Relaxed surfaces of TeNi7Ta2 (I4mm)

Miller indices refer to the conventional cell with roughly a = 3.6 Å, c = 42.0 Å. A slab's termination, or an adsorbate's site, needn't be the most stable one. Unless it was free, the lattice is the bulk crystal's, which may come from another functional.

A (001) slab (14 Ni, 4 Ta and 2 Te atoms), relaxed in r2SCAN+rVV10 with the first 10 atoms held:
20
Lattice="3.5969 0 0 0 3.5969 0 0 0 33.1596" pbc="T T F"
Ni 1.798 0 12.848
Ni 0 1.798 12.848
Ta 0 0 14.712
Ni 1.798 1.798 14.696
Ni 1.798 0 16.544
Ni 0 1.798 16.544
Ni 0 0 18.388
Ta 1.798 1.798 18.396
Ni 1.798 0 20.229
Ni 0 1.798 20.229
Te 0 0 7.446
Ni 1.798 0 9.203
Ni 0 1.798 9.203
Ni 0 0 10.966
Ta 1.798 1.798 11.044
Ta 0 0 22.067
Ni 1.798 1.798 22.114
Ni 1.798 0 23.9
Ni 0 1.798 23.9
Te 0 0 25.721
